Relaxed structures from a DFT study of Rh(CH2CHCH) adsorbed on Si-terminated MnP-type RhSi(011) (axes b < a < c)

They can include metastable forms and reference structures, such as a clean host or a free molecule. Learned potentials proposed many of the starting structures, and made any amorphous part.

A slab (C3H4Rh49Si48), relaxed in rev-vdW-DF2 with the first 48 atoms held:
104
Lattice="13.2151 0 0 -5.5688 11.9845 0 0 0 22.5" pbc="T T F"
Si 12.645 1.027 6
Si 5.431 1.414 6
Si 7.949 4.023 6
Si 0.735 4.41 6
Si 3.253 7.019 6
Si 9.255 7.406 6
Si -1.443 10.016 6
Si 4.559 10.403 6
Rh 10.353 0.718 6.726
Rh 1.421 2.201 6.726
Rh 5.657 3.714 6.726
Rh 9.94 5.197 6.726
Rh 0.961 6.71 6.726
Rh 5.244 8.194 6.726
Rh -3.735 9.707 6.726
Rh 0.548 11.19 6.726
Rh 3.475 0.243 6.992
Rh 7.711 1.756 6.992
Rh -1.221 3.239 6.992
Rh 3.015 4.752 6.992
Rh 7.298 6.235 6.992
Rh -1.681 7.748 6.992
Rh 2.602 9.231 6.992
Rh 6.838 10.744 6.992
Si 3.701 2.543 7.718
Si 9.702 2.93 7.718
Si -0.995 5.539 7.718
Si 5.006 5.926 7.718
Si 7.524 8.535 7.718
Si 0.31 8.922 7.718
Si 2.828 11.531 7.718
Si -4.386 11.918 7.718
Si 0.161 2.173 8.795
Si 6.162 2.559 8.795
Si 8.68 5.169 8.795
Si 1.466 5.556 8.795
Si 3.984 8.165 8.795
Si -3.23 8.552 8.795
Si -0.712 11.161 8.795
Si 5.289 11.548 8.795
Rh 6.848 0.35 9.521
Rh 11.084 1.863 9.521
Rh 2.152 3.346 9.521
Rh 6.388 4.859 9.521
Rh -2.544 6.343 9.521
Rh 1.692 7.856 9.521
Rh 5.975 9.339 9.521
Rh -3.004 10.852 9.521
Rh 4.237 1.401 9.719
Rh 8.44 2.914 9.736
Rh -0.478 4.389 9.737
Rh 8.047 7.385 9.729
Rh -0.956 8.917 9.736
Rh 3.353 10.402 9.748
Rh 3.746 5.915 9.752
Rh 7.584 11.927 9.762
Si 1.968 1.085 10.435
Si 9.093 0.72 10.519
Si 4.428 3.704 10.491
Si 10.434 4.082 10.494
Si -0.279 6.709 10.481
Si 5.759 7.07 10.48
Si 8.267 9.693 10.49
Si 1.043 10.079 10.475
Si 11.633 0.743 11.542
Si 0.918 3.467 11.634
Si 4.716 9.398 11.633
Si 5.607 0.464 11.666
Si 7.007 3.769 11.664
Si 9.431 6.442 11.671
Si 2.303 6.771 11.668
Si -2.456 9.802 11.738
Rh 3.278 0.171 12.218
Rh -1.389 3.135 12.225
Rh 6.781 10.493 12.232
Rh 7.736 1.567 12.324
Rh 2.99 4.545 12.298
Rh 7.129 6.147 12.256
Rh -1.701 7.569 12.268
Rh 2.418 9.155 12.25
Rh 0.637 1.115 12.472
Rh 5.017 2.634 12.504
Rh 9.224 4.14 12.514
Rh 0.309 5.635 12.498
Rh 4.525 7.14 12.494
Rh 8.817 8.618 12.491
Rh -0.186 10.158 12.494
Rh 4.154 11.554 12.511
Si 2.713 2.296 13.029
Si -1.994 5.318 13.043
Si 0.525 7.945 13.033
Si 5.239 4.932 13.054
Si 6.522 8.315 13.085
Si 1.82 11.321 13.06
Si 9.884 1.987 13.323
Si -4.217 10.927 13.322
Rh 11.705 0.681 13.964
C 0.37 1.601 14.46
H 0.273 2.644 14.783
C -4.498 11.223 15.2
C 0.335 0.548 15.376
H 8.152 10.375 15.62
H -3.544 11.28 15.761
H 0.028 0.791 16.406

A slab (C3H4Rh49Si48), relaxed in rev-vdW-DF2 with the first 48 atoms held:
104
Lattice="13.2151 0 0 -5.5688 11.9845 0 0 0 22.5" pbc="T T F"
Si 12.645 1.027 6
Si 5.431 1.414 6
Si 7.949 4.023 6
Si 0.735 4.41 6
Si 3.253 7.019 6
Si 9.255 7.406 6
Si -1.443 10.016 6
Si 4.559 10.403 6
Rh 10.353 0.718 6.726
Rh 1.421 2.201 6.726
Rh 5.657 3.714 6.726
Rh 9.94 5.197 6.726
Rh 0.961 6.71 6.726
Rh 5.244 8.194 6.726
Rh -3.735 9.707 6.726
Rh 0.548 11.19 6.726
Rh 3.475 0.243 6.992
Rh 7.711 1.756 6.992
Rh -1.221 3.239 6.992
Rh 3.015 4.752 6.992
Rh 7.298 6.235 6.992
Rh -1.681 7.748 6.992
Rh 2.602 9.231 6.992
Rh 6.838 10.744 6.992
Si 3.701 2.543 7.718
Si 9.702 2.93 7.718
Si -0.995 5.539 7.718
Si 5.006 5.926 7.718
Si 7.524 8.535 7.718
Si 0.31 8.922 7.718
Si 2.828 11.531 7.718
Si -4.386 11.918 7.718
Si 0.161 2.173 8.795
Si 6.162 2.559 8.795
Si 8.68 5.169 8.795
Si 1.466 5.556 8.795
Si 3.984 8.165 8.795
Si -3.23 8.552 8.795
Si -0.712 11.161 8.795
Si 5.289 11.548 8.795
Rh 6.848 0.35 9.521
Rh 11.084 1.863 9.521
Rh 2.152 3.346 9.521
Rh 6.388 4.859 9.521
Rh -2.544 6.343 9.521
Rh 1.692 7.856 9.521
Rh 5.975 9.339 9.521
Rh -3.004 10.852 9.521
Rh 4.221 1.393 9.733
Rh 8.44 2.917 9.736
Rh 8.051 7.391 9.728
Rh -0.953 8.909 9.732
Rh 3.349 10.382 9.73
Rh 7.567 11.902 9.737
Rh -0.466 4.411 9.751
Rh 3.755 5.931 9.768
Si 9.119 0.708 10.48
Si 1.932 1.071 10.479
Si 4.434 3.699 10.482
Si 10.443 4.084 10.473
Si -0.288 6.714 10.51
Si 5.768 7.1 10.488
Si 8.245 9.69 10.508
Si 1.043 10.078 10.48
Si 0.911 3.416 11.638
Si 2.26 6.75 11.574
Si 4.79 9.438 11.622
Si 5.609 0.456 11.671
Si 11.704 0.764 11.665
Si 6.997 3.782 11.662
Si 9.422 6.454 11.668
Si -2.41 9.754 11.671
Rh -1.398 3.147 12.245
Rh 7.094 6.164 12.249
Rh 2.433 9.13 12.201
Rh 3.308 0.148 12.26
Rh 7.702 1.565 12.266
Rh 2.989 4.537 12.298
Rh -1.669 7.553 12.296
Rh 6.835 10.549 12.277
Rh 0.713 1.151 12.496
Rh 5.01 2.636 12.502
Rh 9.22 4.155 12.492
Rh 0.334 5.56 12.498
Rh 4.475 7.175 12.509
Rh 8.816 8.601 12.527
Rh -0.178 10.132 12.492
Rh 4.134 11.607 12.486
Si 9.93 1.932 13.034
Si -1.993 5.322 13.046
Si 1.826 11.302 13.04
Si 2.705 2.315 13.066
Si 5.248 4.942 13.076
Si -4.164 10.913 13.068
Si 0.462 7.992 13.288
Si 6.55 8.302 13.317
Rh 2.214 6.739 14.019
C 5.001 8.234 14.359
H 4.56 9.245 14.356
C 4.235 7.341 15.194
H 4.674 6.385 15.499
H 2.732 8.802 15.738
C 2.997 7.742 15.755
H 2.581 7.169 16.592

A slab (C3H4Rh49Si48), relaxed in rev-vdW-DF2 with the first 48 atoms held:
104
Lattice="13.2151 0 0 -5.5688 11.9845 0 0 0 22.5" pbc="T T F"
Si 12.645 1.027 6
Si 5.431 1.414 6
Si 7.949 4.023 6
Si 0.735 4.41 6
Si 3.253 7.019 6
Si 9.255 7.406 6
Si -1.443 10.016 6
Si 4.559 10.403 6
Rh 10.353 0.718 6.726
Rh 1.421 2.201 6.726
Rh 5.657 3.714 6.726
Rh 9.94 5.197 6.726
Rh 0.961 6.71 6.726
Rh 5.244 8.194 6.726
Rh -3.735 9.707 6.726
Rh 0.548 11.19 6.726
Rh 3.475 0.243 6.992
Rh 7.711 1.756 6.992
Rh -1.221 3.239 6.992
Rh 3.015 4.752 6.992
Rh 7.298 6.235 6.992
Rh -1.681 7.748 6.992
Rh 2.602 9.231 6.992
Rh 6.838 10.744 6.992
Si 3.701 2.543 7.718
Si 9.702 2.93 7.718
Si -0.995 5.539 7.718
Si 5.006 5.926 7.718
Si 7.524 8.535 7.718
Si 0.31 8.922 7.718
Si 2.828 11.531 7.718
Si -4.386 11.918 7.718
Si 0.161 2.173 8.795
Si 6.162 2.559 8.795
Si 8.68 5.169 8.795
Si 1.466 5.556 8.795
Si 3.984 8.165 8.795
Si -3.23 8.552 8.795
Si -0.712 11.161 8.795
Si 5.289 11.548 8.795
Rh 6.848 0.35 9.521
Rh 11.084 1.863 9.521
Rh 2.152 3.346 9.521
Rh 6.388 4.859 9.521
Rh -2.544 6.343 9.521
Rh 1.692 7.856 9.521
Rh 5.975 9.339 9.521
Rh -3.004 10.852 9.521
Rh 4.221 1.392 9.746
Rh 8.445 2.923 9.743
Rh -0.474 4.378 9.731
Rh 3.74 5.921 9.731
Rh 8.051 7.396 9.739
Rh -0.958 8.92 9.677
Rh 3.351 10.383 9.736
Rh 7.565 11.911 9.731
Si -0.236 6.692 10.435
Si 9.132 0.705 10.492
Si 1.927 1.072 10.51
Si 4.42 3.71 10.473
Si 10.466 4.065 10.512
Si 5.74 7.082 10.467
Si 8.235 9.719 10.487
Si 1.062 10.057 10.483
Si 5.631 0.458 11.649
Si 9.442 6.365 11.635
Si -2.404 9.793 11.575
Si 11.721 0.803 11.689
Si 0.893 3.426 11.686
Si 7.014 3.769 11.67
Si 2.239 6.806 11.74
Si 4.726 9.459 11.677
Rh -1.747 7.579 12.034
Rh 2.984 4.566 12.243
Rh 7.112 6.136 12.226
Rh 3.337 0.135 12.282
Rh 7.712 1.561 12.267
Rh -1.401 3.179 12.302
Rh 2.406 9.134 12.268
Rh 6.863 10.557 12.289
Rh 0.268 5.625 12.437
Rh 8.815 8.53 12.434
Rh 0.734 1.118 12.538
Rh 5.003 2.632 12.488
Rh 9.235 4.17 12.502
Rh 4.516 7.158 12.482
Rh -0.152 10.177 12.495
Rh 4.148 11.629 12.513
Si 5.22 4.942 13.018
Si 6.532 8.32 13.039
Si 9.942 1.955 13.082
Si 2.712 2.319 13.05
Si 1.836 11.297 13.091
Si -1.987 5.467 13.306
Si 0.391 7.92 13.303
Si -4.122 10.866 13.262
Rh -2.29 9.415 13.998
C -0.565 8.323 14.885
C -2.249 6.254 15.039
H 9.885 6.187 15.257
C -1.792 7.695 15.276
H -0.136 9.064 15.575
H -1.75 5.614 15.794
H -2.195 8.062 16.236

A slab (C3H4Rh49Si48), relaxed in rev-vdW-DF2 with the first 48 atoms held:
104
Lattice="13.2151 0 0 -5.5688 11.9845 0 0 0 22.5" pbc="T T F"
Si 12.645 1.027 6
Si 5.431 1.414 6
Si 7.949 4.023 6
Si 0.735 4.41 6
Si 3.253 7.019 6
Si 9.255 7.406 6
Si -1.443 10.016 6
Si 4.559 10.403 6
Rh 10.353 0.718 6.726
Rh 1.421 2.201 6.726
Rh 5.657 3.714 6.726
Rh 9.94 5.197 6.726
Rh 0.961 6.71 6.726
Rh 5.244 8.194 6.726
Rh -3.735 9.707 6.726
Rh 0.548 11.19 6.726
Rh 3.475 0.243 6.992
Rh 7.711 1.756 6.992
Rh -1.221 3.239 6.992
Rh 3.015 4.752 6.992
Rh 7.298 6.235 6.992
Rh -1.681 7.748 6.992
Rh 2.602 9.231 6.992
Rh 6.838 10.744 6.992
Si 3.701 2.543 7.718
Si 9.702 2.93 7.718
Si -0.995 5.539 7.718
Si 5.006 5.926 7.718
Si 7.524 8.535 7.718
Si 0.31 8.922 7.718
Si 2.828 11.531 7.718
Si -4.386 11.918 7.718
Si 0.161 2.173 8.795
Si 6.162 2.559 8.795
Si 8.68 5.169 8.795
Si 1.466 5.556 8.795
Si 3.984 8.165 8.795
Si -3.23 8.552 8.795
Si -0.712 11.161 8.795
Si 5.289 11.548 8.795
Rh 6.848 0.35 9.521
Rh 11.084 1.863 9.521
Rh 2.152 3.346 9.521
Rh 6.388 4.859 9.521
Rh -2.544 6.343 9.521
Rh 1.692 7.856 9.521
Rh 5.975 9.339 9.521
Rh -3.004 10.852 9.521
Rh 4.22 1.394 9.734
Rh 8.443 2.931 9.714
Rh -0.48 4.385 9.742
Rh 8.043 7.383 9.735
Rh -0.948 8.91 9.732
Rh 7.569 11.914 9.728
Rh 3.761 5.937 9.753
Rh 3.359 10.394 9.771
Si 9.138 0.738 10.463
Si 1.926 1.083 10.476
Si 4.43 3.709 10.47
Si 10.451 4.058 10.514
Si -0.269 6.696 10.477
Si 5.767 7.068 10.523
Si 8.261 9.692 10.46
Si 1.058 10.061 10.501
Si 5.592 0.454 11.649
Si 4.717 9.404 11.593
Si 11.648 0.819 11.654
Si 0.899 3.455 11.666
Si 7.015 3.783 11.664
Si 9.43 6.4 11.669
Si 2.294 6.791 11.66
Si -2.384 9.769 11.654
Rh 7.687 1.552 12.172
Rh 3.01 4.574 12.25
Rh 6.815 10.568 12.16
Rh 3.299 0.158 12.254
Rh -1.381 3.139 12.309
Rh 7.125 6.155 12.296
Rh -1.697 7.549 12.25
Rh 2.42 9.13 12.368
Rh 0.702 1.158 12.488
Rh 5.005 2.634 12.487
Rh 9.229 4.1 12.527
Rh 0.311 5.63 12.496
Rh 4.493 7.174 12.538
Rh 8.835 8.597 12.467
Rh -0.177 10.144 12.505
Rh 4.072 11.592 12.502
Si 2.699 2.337 13.03
Si 5.23 4.939 13.046
Si -4.168 10.91 13.003
Si -1.994 5.31 13.067
Si 0.518 7.923 13.079
Si 1.776 11.358 13.069
Si 9.983 1.898 13.309
Si 6.655 8.274 13.268
Rh 4.892 9.497 14.017
C 9.675 0.508 14.552
H 6.795 11.417 14.713
H 8.663 0.702 14.937
C 6.019 10.878 15.26
C 4.705 11.391 15.294
H 6.376 10.296 16.114
H 4.059 11.016 16.099

A slab (C3H4Rh49Si48), relaxed in rev-vdW-DF2 with the first 48 atoms held:
104
Lattice="13.2151 0 0 -5.5688 11.9845 0 0 0 22.5" pbc="T T F"
Si 12.645 1.027 6
Si 5.431 1.414 6
Si 7.949 4.023 6
Si 0.735 4.41 6
Si 3.253 7.019 6
Si 9.255 7.406 6
Si -1.443 10.016 6
Si 4.559 10.403 6
Rh 10.353 0.718 6.726
Rh 1.421 2.201 6.726
Rh 5.657 3.714 6.726
Rh 9.94 5.197 6.726
Rh 0.961 6.71 6.726
Rh 5.244 8.194 6.726
Rh -3.735 9.707 6.726
Rh 0.548 11.19 6.726
Rh 3.475 0.243 6.992
Rh 7.711 1.756 6.992
Rh -1.221 3.239 6.992
Rh 3.015 4.752 6.992
Rh 7.298 6.235 6.992
Rh -1.681 7.748 6.992
Rh 2.602 9.231 6.992
Rh 6.838 10.744 6.992
Si 3.701 2.543 7.718
Si 9.702 2.93 7.718
Si -0.995 5.539 7.718
Si 5.006 5.926 7.718
Si 7.524 8.535 7.718
Si 0.31 8.922 7.718
Si 2.828 11.531 7.718
Si -4.386 11.918 7.718
Si 0.161 2.173 8.795
Si 6.162 2.559 8.795
Si 8.68 5.169 8.795
Si 1.466 5.556 8.795
Si 3.984 8.165 8.795
Si -3.23 8.552 8.795
Si -0.712 11.161 8.795
Si 5.289 11.548 8.795
Rh 6.848 0.35 9.521
Rh 11.084 1.863 9.521
Rh 2.152 3.346 9.521
Rh 6.388 4.859 9.521
Rh -2.544 6.343 9.521
Rh 1.692 7.856 9.521
Rh 5.975 9.339 9.521
Rh -3.004 10.852 9.521
Rh 4.223 1.383 9.719
Rh 8.443 2.916 9.742
Rh -0.467 4.389 9.734
Rh 3.745 5.92 9.726
Rh 8.045 7.388 9.738
Rh 3.35 10.382 9.732
Rh 7.57 11.911 9.734
Rh -0.933 8.93 9.755
Si 9.123 0.704 10.51
Si 1.916 1.101 10.509
Si 4.421 3.704 10.47
Si 10.46 4.074 10.479
Si -0.256 6.693 10.472
Si 5.746 7.074 10.482
Si 8.244 9.697 10.474
Si 1.083 10.071 10.51
Si 5.622 0.454 11.56
Si 7.01 3.806 11.644
Si -2.428 9.744 11.621
Si 11.714 0.797 11.682
Si 0.97 3.419 11.734
Si 9.431 6.45 11.661
Si 2.313 6.782 11.665
Si 4.721 9.451 11.661
Rh 3.31 0.121 12.217
Rh 3.015 4.55 12.237
Rh -1.686 7.549 12.242
Rh 6.829 10.566 12.247
Rh 7.69 1.594 12.267
Rh -1.371 3.155 12.268
Rh 7.129 6.159 12.258
Rh 2.421 9.176 12.298
Rh 5.048 2.675 12.483
Rh 9.239 4.164 12.49
Rh 0.328 5.626 12.489
Rh 4.531 7.162 12.505
Rh 8.83 8.629 12.505
Rh -0.238 10.134 12.471
Rh 4.125 11.616 12.522
Rh 0.745 1.174 12.551
Si 9.915 1.943 13.042
Si -1.976 5.331 13.04
Si 6.52 8.336 13.048
Si -4.178 10.938 13.048
Si 5.219 4.944 13.074
Si 0.537 7.94 13.059
Si 1.882 11.29 13.326
Si 2.813 2.288 13.351
Rh 5.558 0.418 13.97
C 3.856 2.104 14.928
H -2.228 11.199 14.915
H 4.165 3.079 15.327
C -1.36 11.603 15.441
C 4.312 1.014 15.717
H -0.91 10.916 16.162
H 4.916 1.295 16.589
